Relaxed structures: Fm-3m KCl(100) on R-3 Y6WO12(01-12)

6 cells of KCl(100) on 2 of Y6WO12(01-12), with [001] along [01-1-1]; the film is strained by +4.0% and +2.9% in the plane and −0.7% along its normal. The learned potential PET-MAD placed the film on the substrate, for up to three pairs of terminations. DFT then relaxed up to 6 Å on each side of the interface, with the rest of the substrate held and the rest of the film rigid, and the same atoms of each slab alone.

The interface (36 Cl, 36 K, 120 O, 10 W and 60 Y atoms), relaxed in r2SCAN+rVV10:
262
Lattice="6.4185 0 0 0 19.4736 0 0 0 51.2" pbc="T T F"
Y 4.757 5.492 6.74
Y 4.757 15.229 6.74
O 5.141 3.493 6.991
O 5.141 13.229 6.991
O 2.298 8.449 7.384
O 2.298 18.186 7.384
O 6.058 6.76 7.609
O 6.058 16.496 7.609
O 2.605 1.571 7.677
O 2.605 11.308 7.677
Y 0.389 2.398 7.943
Y 0.389 12.135 7.943
O 3.641 5.606 8.48
O 3.641 15.343 8.48
Y 1.548 6.46 8.55
Y 1.548 16.197 8.55
W 2.592 9.689 8.664
W 2.592 19.426 8.664
O 1.448 4.049 8.754
O 4.447 9.332 8.817
O 1.448 13.786 8.754
O 4.447 19.069 8.817
O 0.802 0.462 9.128
Y 3.52 3.224 9.051
O 0.802 10.199 9.128
Y 3.52 12.96 9.051
O 5.582 2.84 9.674
Y 4.769 7.244 9.7
O 5.582 12.577 9.674
Y 4.769 16.981 9.7
O 2.404 8.078 9.918
O 2.404 17.815 9.918
O 3.182 1.252 10.27
O 0.284 6.129 10.296
O 3.182 10.988 10.27
O 0.284 15.866 10.296
Y 5.463 0.798 10.635
Y 5.463 10.535 10.635
Y 0.582 4.056 10.98
Y 0.582 13.792 10.98
O 5.742 8.454 11.244
O 5.742 18.191 11.244
O 2.951 3.86 11.27
O 2.951 13.596 11.27
O 3.769 6.449 11.736
O 3.769 16.186 11.736
Y 1.265 7.478 11.82
Y 1.265 17.215 11.82
O 0.52 2.073 11.905
O 0.52 11.81 11.905
Y 2.526 1.447 12.508
Y 2.526 11.184 12.508
O 5.376 4.354 12.645
O 5.376 14.091 12.645
O 4.63 0.777 12.72
O 4.63 10.514 12.72
W 3.518 4.868 12.815
W 3.518 14.605 12.815
O 2.406 8.96 12.91
O 2.406 18.696 12.91
O 1.66 5.382 12.985
O 1.66 15.119 12.985
Y 4.51 8.29 13.122
Y 4.51 18.027 13.122
Y 5.769 2.277 13.816
O 0.095 7.718 13.758
Y 5.769 12.014 13.816
O 0.095 17.454 13.758
O 3.3 3.273 13.889
O 3.3 13.01 13.889
O 4.08 5.95 14.318
O 4.08 15.687 14.318
O 1.274 1.242 14.408
O 1.274 10.979 14.408
Y 0.039 5.698 14.674
Y 0.039 15.435 14.674
Y 1.545 8.907 15.025
Y 1.545 18.644 15.025
O 0.31 3.626 15.291
O 0.31 13.363 15.291
O 3.923 8.655 15.381
O 3.923 18.392 15.381
O 4.702 1.595 15.811
O 4.702 11.332 15.811
Y 2.234 2.591 15.884
O 1.489 6.888 15.941
Y 2.234 12.328 15.884
O 1.489 16.625 15.941
Y 3.493 6.315 16.578
Y 3.493 16.052 16.578
O 6.343 9.223 16.715
O 6.343 18.96 16.715
O 5.596 5.646 16.79
O 5.596 15.382 16.79
W 4.485 0 16.884
W 4.485 9.737 16.884
O 3.373 4.091 16.979
O 3.373 13.828 16.979
O 2.627 0.514 17.054
O 2.627 10.251 17.054
Y 5.477 3.422 17.192
Y 5.477 13.158 17.192
O 1.062 2.849 17.828
O 1.062 12.586 17.828
Y 0.318 7.145 17.885
Y 0.318 16.882 17.885
O 4.267 8.141 17.958
O 4.267 17.878 17.958
O 5.047 1.081 18.388
O 5.047 10.818 18.388
O 2.241 6.111 18.478
O 2.241 15.847 18.478
Y 1.006 0.83 18.744
Y 1.006 10.567 18.744
Y 2.512 4.038 19.095
Y 2.512 13.775 19.095
O 1.277 8.495 19.361
O 1.277 18.232 19.361
O 4.889 3.787 19.451
O 4.889 13.524 19.451
O 5.669 6.464 19.881
O 5.669 16.201 19.881
O 2.456 2.019 20.011
Y 3.2 7.46 19.953
O 2.456 11.756 20.011
Y 3.2 17.197 19.953
Y 4.46 1.447 20.647
Y 4.46 11.184 20.647
O 0.891 4.354 20.785
O 0.891 14.091 20.785
O 0.145 0.777 20.859
O 0.145 10.514 20.859
W 5.452 4.868 20.954
O 4.34 8.96 21.049
W 5.452 14.605 20.954
O 4.34 18.696 21.049
O 3.594 5.382 21.124
O 3.594 15.119 21.124
Y 0.025 8.29 21.261
Y 0.025 18.027 21.261
O 2.041 7.677 21.881
Y 1.283 12.014 21.936
O 2.034 17.429 21.885
Y 1.279 2.268 21.952
O 5.22 3.28 22.036
O 5.208 13.025 22.033
O 3.205 1.266 22.535
O 6.036 5.919 22.475
O 3.206 11.008 22.525
O 6.006 15.659 22.474
Y 2 5.708 22.821
Y 1.958 15.427 22.785
Y 3.497 8.937 23.144
Y 3.498 18.659 23.169
O 2.232 3.63 23.454
O 5.8 8.539 23.459
O 2.247 13.345 23.474
O 5.822 18.289 23.522
O 0.231 1.626 23.944
O 0.161 11.382 23.871
Y 4.176 2.547 24.033
Y 4.144 12.228 24.097
O 3.374 16.625 24.121
O 3.407 6.918 24.175
Y 5.492 6.508 24.62
O 1.75 9.239 24.642
Y 5.399 16.143 24.735
O 1.802 18.919 24.811
O 1.084 15.394 24.908
O 4.536 0.45 24.988
O 1.128 5.707 24.976
W 6.389 9.8 25.007
O 4.51 10.12 24.991
O 5.28 4.21 25.144
W 6.394 19.468 25.081
O 5.3 13.825 25.195
Y 0.994 3.384 25.26
Y 1.015 13.088 25.263
Y 2.116 7.357 25.922
Y 2.139 16.881 25.95
O 2.969 2.902 25.995
O 6.292 8.138 26.039
O 2.942 12.617 26.128
O 6.247 17.848 26.106
O 0.258 10.924 26.425
O 0.3 1.129 26.514
O 3.97 15.9 26.725
K 3.026 0.635 26.982
Y 4.234 4.239 27.002
O 3.635 6.225 27.045
Y 4.322 13.85 27.08
Cl 0.636 14.502 27.928
Cl 0.347 4.352 28.068
K 5.064 9.218 28.064
K 5.397 17.124 28.513
K 1.581 11.677 28.576
Cl 1.946 8.705 28.694
Cl 2.073 17.873 28.728
K 0.549 1.531 29.134
Cl 4.623 12.115 29.191
Cl 3.562 2.785 29.29
K 2.476 5.929 29.367
K 2.085 16.022 31.618
Cl 5.302 16.109 31.771
Cl 5.444 9.208 31.958
K 2.24 9.439 31.955
Cl 2.031 12.656 32.003
K 5.293 12.724 32.046
Cl 5.813 2.869 32.092
Cl 2.107 19.301 32.093
K 2.541 2.896 32.188
Cl 2.398 6.107 32.232
K 5.615 6.087 32.155
K 5.318 19.193 32.203
Cl 2.234 2.93 35.16
K 5.443 2.93 35.16
K 2.234 6.176 35.16
Cl 5.443 6.176 35.16
Cl 2.234 9.421 35.16
K 5.443 9.421 35.16
K 2.234 12.667 35.16
Cl 5.443 12.667 35.16
Cl 2.234 15.912 35.16
K 5.443 15.912 35.16
K 2.234 19.158 35.16
Cl 5.443 19.158 35.16
K 2.234 2.93 38.257
Cl 5.443 2.93 38.257
Cl 2.234 6.176 38.257
K 5.443 6.176 38.257
K 2.234 9.421 38.257
Cl 5.443 9.421 38.257
Cl 2.234 12.667 38.257
K 5.443 12.667 38.257
K 2.234 15.912 38.257
Cl 5.443 15.912 38.257
Cl 2.234 19.158 38.257
K 5.443 19.158 38.257
Cl 2.228 2.928 41.358
K 5.455 2.939 41.361
K 2.246 6.184 41.361
Cl 5.437 6.173 41.358
Cl 2.228 9.419 41.358
K 5.455 9.43 41.361
K 2.246 12.675 41.361
Cl 5.437 12.664 41.358
Cl 2.228 15.91 41.358
K 5.455 15.921 41.361
K 2.246 19.167 41.361
Cl 5.437 19.156 41.358
K 2.236 2.931 44.435
K 5.445 6.176 44.435
K 2.236 9.422 44.435
K 5.445 12.667 44.435
K 2.236 15.913 44.435
K 5.445 19.159 44.435
Cl 5.444 2.928 44.458
Cl 2.235 6.173 44.458
Cl 5.444 9.419 44.458
Cl 2.235 12.665 44.458
Cl 5.444 15.91 44.458
Cl 2.235 19.156 44.458

The strained slab of Fm-3m KCl(100) alone (36 Cl and 36 K atoms), relaxed in r2SCAN+rVV10:
72
Lattice="6.4185 0 0 0 19.4736 0 0 0 28.8" pbc="T T F"
Cl 5.433 6.148 6.648
Cl 2.224 2.902 6.653
K 5.43 2.905 6.677
K 2.223 6.148 6.677
Cl 2.22 9.396 6.653
K 5.448 9.388 6.682
K 2.222 12.641 6.679
Cl 5.433 12.643 6.656
Cl 2.223 15.887 6.657
K 5.431 15.886 6.678
K 2.221 19.133 6.685
Cl 5.431 19.134 6.654
K 2.233 2.898 9.748
Cl 5.44 2.897 9.749
K 5.445 6.138 9.748
K 2.232 9.384 9.747
Cl 2.226 12.63 9.75
K 5.438 12.628 9.742
K 2.231 15.877 9.748
K 5.441 19.125 9.746
Cl 2.232 6.143 9.75
Cl 5.439 9.377 9.752
Cl 5.439 15.874 9.751
Cl 2.23 19.129 9.754
Cl 2.228 2.891 12.853
K 5.437 2.891 12.853
K 2.228 6.137 12.853
Cl 5.437 6.137 12.853
Cl 2.228 9.383 12.853
K 5.437 9.383 12.853
K 2.228 12.628 12.853
Cl 5.437 12.628 12.853
Cl 2.228 15.874 12.853
K 5.437 15.874 12.853
K 2.228 19.119 12.853
Cl 5.437 19.119 12.853
K 2.228 2.891 15.951
Cl 5.437 2.891 15.951
Cl 2.228 6.137 15.951
K 5.437 6.137 15.951
K 2.228 9.383 15.951
Cl 5.437 9.383 15.951
Cl 2.228 12.628 15.951
K 5.437 12.628 15.951
K 2.228 15.874 15.951
Cl 5.437 15.874 15.951
Cl 2.228 19.119 15.951
K 5.437 19.119 15.951
Cl 2.222 2.889 19.052
K 5.449 2.9 19.055
K 2.24 6.146 19.055
Cl 5.431 6.134 19.052
Cl 2.222 9.38 19.052
K 5.449 9.391 19.055
K 2.24 12.637 19.055
Cl 5.431 12.626 19.052
Cl 2.222 15.871 19.052
K 5.449 15.882 19.055
K 2.24 19.128 19.055
Cl 5.431 19.117 19.052
K 2.23 2.892 22.129
K 5.439 6.137 22.129
K 2.23 9.383 22.129
K 5.439 12.629 22.129
K 2.23 15.874 22.129
K 5.439 19.12 22.129
Cl 5.438 2.889 22.152
Cl 2.228 6.135 22.152
Cl 5.438 9.38 22.152
Cl 2.228 12.626 22.152
Cl 5.438 15.871 22.152
Cl 2.228 19.117 22.152

The interface (36 Cl, 36 K, 120 O, 10 W and 60 Y atoms), relaxed in r2SCAN+rVV10:
262
Lattice="6.4185 0 0 0 19.4736 0 0 0 51.84" pbc="T T F"
O 6.116 1.258 6.675
O 6.116 10.995 6.675
Y 6.283 9.087 7.495
Y 6.283 18.824 7.495
O 2.111 8.631 7.703
O 2.111 18.368 7.703
O 2.733 1.651 8.21
Y 0.535 2.374 8.185
O 6.152 7.045 8.158
O 2.733 11.388 8.21
Y 0.535 12.111 8.185
O 6.152 16.782 8.158
Y 1.646 6.368 8.898
Y 1.646 16.105 8.898
O 4.524 9.268 8.961
O 4.524 19.005 8.961
O 1.423 4.129 9.137
O 3.716 5.506 9.108
W 2.695 9.717 9.104
O 1.423 13.866 9.137
O 3.716 15.242 9.108
W 2.695 19.453 9.104
O 0.73 0.428 9.332
O 0.73 10.165 9.332
Y 3.487 3.418 9.558
Y 3.487 13.155 9.558
O 5.558 2.807 9.879
O 5.558 12.544 9.879
Y 4.873 7.079 9.988
Y 4.873 16.815 9.988
O 2.448 8.135 10.239
O 2.448 17.872 10.239
O 3.169 1.045 10.689
O 0.381 6.11 10.697
O 3.169 10.782 10.689
O 0.381 15.847 10.697
Y 5.491 0.79 10.987
Y 5.491 10.527 10.987
Y 0.536 4.03 11.287
Y 0.536 13.767 11.287
O 5.745 8.457 11.586
O 5.745 18.194 11.586
O 2.902 3.747 11.693
O 2.902 13.484 11.693
O 3.763 6.407 12.111
O 3.763 16.144 12.111
O 0.501 2.033 12.22
Y 1.268 7.479 12.187
O 0.501 11.77 12.22
Y 1.268 17.216 12.187
Y 2.526 1.447 12.88
Y 2.526 11.184 12.88
O 5.376 4.354 13.018
O 5.376 14.091 13.018
O 4.63 0.777 13.093
O 4.63 10.514 13.093
W 3.518 4.868 13.187
W 3.518 14.605 13.187
O 2.406 8.96 13.282
O 2.406 18.696 13.282
O 1.66 5.382 13.357
O 1.66 15.119 13.357
Y 4.51 8.29 13.494
Y 4.51 18.027 13.494
O 0.095 7.718 14.131
O 0.095 17.454 14.131
Y 5.769 2.277 14.188
Y 5.769 12.014 14.188
O 3.3 3.273 14.261
O 3.3 13.01 14.261
O 4.08 5.95 14.691
O 4.08 15.687 14.691
O 1.274 1.242 14.78
O 1.274 10.979 14.78
Y 0.039 5.698 15.047
Y 0.039 15.435 15.047
Y 1.545 8.907 15.398
Y 1.545 18.644 15.398
O 0.31 3.626 15.664
O 0.31 13.363 15.664
O 3.923 8.655 15.754
O 3.923 18.392 15.754
O 4.702 1.595 16.183
O 4.702 11.332 16.183
Y 2.234 2.591 16.256
O 1.489 6.888 16.314
Y 2.234 12.328 16.256
O 1.489 16.625 16.314
Y 3.493 6.315 16.95
Y 3.493 16.052 16.95
O 6.343 9.223 17.087
O 6.343 18.96 17.087
O 5.596 5.646 17.162
O 5.596 15.382 17.162
W 4.485 0 17.257
W 4.485 9.737 17.257
O 2.627 0.514 17.427
O 3.373 4.091 17.352
O 2.627 10.251 17.427
O 3.373 13.828 17.352
Y 5.477 3.422 17.564
Y 5.477 13.158 17.564
O 1.062 2.849 18.2
O 1.062 12.586 18.2
Y 0.318 7.145 18.258
O 4.267 8.141 18.33
Y 0.318 16.882 18.258
O 4.267 17.878 18.33
O 5.047 1.081 18.76
O 2.241 6.111 18.85
O 5.047 10.818 18.76
O 2.241 15.847 18.85
Y 1.006 0.83 19.116
Y 1.006 10.567 19.116
Y 2.512 4.038 19.467
Y 2.512 13.775 19.467
O 1.277 8.495 19.733
O 1.277 18.232 19.733
O 4.889 3.787 19.823
O 4.889 13.524 19.823
O 5.669 6.464 20.253
Y 3.2 7.46 20.326
O 5.669 16.201 20.253
Y 3.2 17.197 20.326
O 2.456 2.019 20.383
O 2.456 11.756 20.383
Y 4.46 1.447 21.02
Y 4.46 11.184 21.02
O 0.145 0.777 21.232
O 0.891 4.354 21.157
O 0.145 10.514 21.232
O 0.891 14.091 21.157
W 5.452 4.868 21.326
W 5.452 14.605 21.326
O 4.34 8.96 21.421
O 4.34 18.696 21.421
O 3.594 5.382 21.496
O 3.594 15.119 21.496
Y 0.025 8.29 21.633
Y 0.025 18.027 21.633
O 2.044 7.724 22.285
Y 1.288 11.985 22.34
O 2.046 17.444 22.282
Y 1.302 2.253 22.353
O 5.241 3.314 22.422
O 5.213 13.073 22.428
O 6.01 6.009 22.794
O 6.045 15.754 22.778
O 3.233 1.264 22.944
O 3.226 11.005 22.939
Y 1.98 5.692 23.125
Y 1.987 15.406 23.138
Y 3.476 18.656 23.543
Y 3.469 8.938 23.557
O 2.252 3.633 23.82
O 2.196 13.336 23.823
O 5.799 18.394 23.846
O 5.785 8.695 23.856
O 0.089 11.373 24.334
O 0.156 1.628 24.417
Y 4.162 2.612 24.53
O 3.392 6.902 24.587
Y 4.087 12.348 24.551
O 3.38 16.608 24.582
Y 5.454 16.076 24.898
Y 5.444 6.327 24.965
O 1.077 5.674 25.111
O 1.797 9.317 25.205
O 1.079 15.331 25.151
O 1.806 18.982 25.165
W 6.324 -0.001 25.425
W 6.296 9.763 25.432
O 5.187 13.977 25.513
O 4.485 0.416 25.57
O 5.278 4.208 25.558
O 4.458 10.203 25.619
Y 0.895 13.176 25.634
Y 1.032 3.537 25.674
O 2.859 2.536 26.304
Y 2.002 7.273 26.296
Y 1.955 16.979 26.279
O 6.216 17.725 26.321
O 6.231 8.064 26.357
O 2.778 12.408 26.377
O 0.411 10.786 26.906
O 0.443 0.797 27.01
Y 2.746 0.555 27.132
Y 2.662 10.397 27.24
O 3.082 8.355 27.698
O 3.143 17.965 27.667
K 4.007 14.259 27.839
Cl 1.565 4.986 28.003
K 4.472 3.843 28.181
Cl 0.909 15.039 28.21
K 5.478 18.201 28.831
K 5.345 8.842 28.887
Cl 4.225 11.776 29.342
Cl 3.761 1.206 29.545
Cl 1.508 9.872 29.899
K 0.723 12.598 29.879
Cl 5.225 6.119 29.961
K 2.298 7.009 30.036
Cl 4.523 15.975 32.497
K 1.366 3.018 32.698
K 4.393 12.637 32.727
Cl 1.178 19.224 32.722
K 4.387 19.433 32.686
Cl 4.576 9.478 32.775
Cl 1.22 12.886 32.796
K 1.307 16.109 32.787
Cl 4.579 3.046 32.859
K 4.77 6.194 32.88
Cl 1.551 6.273 32.871
K 1.349 9.497 32.871
Cl 1.319 3.035 35.87
K 4.528 3.035 35.87
K 1.319 6.28 35.87
Cl 4.528 6.28 35.87
Cl 1.319 9.526 35.87
K 4.528 9.526 35.87
K 1.319 12.771 35.87
Cl 4.528 12.771 35.87
Cl 1.319 16.017 35.87
K 4.528 16.017 35.87
K 1.319 19.263 35.87
Cl 4.528 19.263 35.87
K 1.319 3.035 38.968
Cl 4.528 3.035 38.968
Cl 1.319 6.28 38.968
K 4.528 6.28 38.968
K 1.319 9.526 38.968
Cl 4.528 9.526 38.968
Cl 1.319 12.771 38.968
K 4.528 12.771 38.968
K 1.319 16.017 38.968
Cl 4.528 16.017 38.968
Cl 1.319 19.263 38.968
K 4.528 19.263 38.968
Cl 1.313 3.032 42.069
K 4.54 3.043 42.072
K 1.331 6.289 42.072
Cl 4.522 6.278 42.069
Cl 1.313 9.523 42.069
K 4.54 9.534 42.072
K 1.331 12.78 42.072
Cl 4.522 12.769 42.069
Cl 1.313 16.015 42.069
K 4.54 16.026 42.072
K 1.331 19.271 42.072
Cl 4.522 19.26 42.069
K 1.321 3.035 45.146
K 4.53 6.281 45.146
K 1.321 9.526 45.146
K 4.53 12.772 45.146
K 1.321 16.018 45.146
K 4.53 19.263 45.146
Cl 4.529 3.032 45.169
Cl 1.32 6.278 45.169
Cl 4.529 9.524 45.169
Cl 1.32 12.769 45.169
Cl 4.529 16.015 45.169
Cl 1.32 19.26 45.169
